Relaxed structures: InSe on MoTe2

In the stack, the two sheets are strained by up to about 3% to share a cell.

The stack (In6Mo4Se6Te8), relaxed in r2SCAN+rVV10:
24
Lattice="7.0167 0 0 -3.5083 6.0766 0 0 0 26.6631" pbc="T T F"
Te 0 2.025 6.987
Te 3.508 2.025 6.987
Te -1.755 5.064 6.987
Te 1.753 5.064 6.987
Mo 3.507 0 8.796
Mo -1.754 3.038 8.796
Mo 1.755 3.039 8.795
Mo 3.508 6.076 8.795
Te 0.003 2.025 10.6
Te 3.509 2.026 10.608
Te -1.756 5.061 10.605
Te 1.75 5.066 10.603
Se 2.651 0.172 14.33
Se -0.864 2.196 14.335
Se 2.651 4.218 14.332
In 0.31 0.17 15.594
In 3.818 2.196 15.596
In 0.31 4.222 15.594
In 0.312 0.17 18.396
In 3.82 2.196 18.395
In 0.312 4.221 18.396
Se 2.649 0.169 19.654
Se -0.859 2.195 19.654
Se 2.649 4.221 19.654
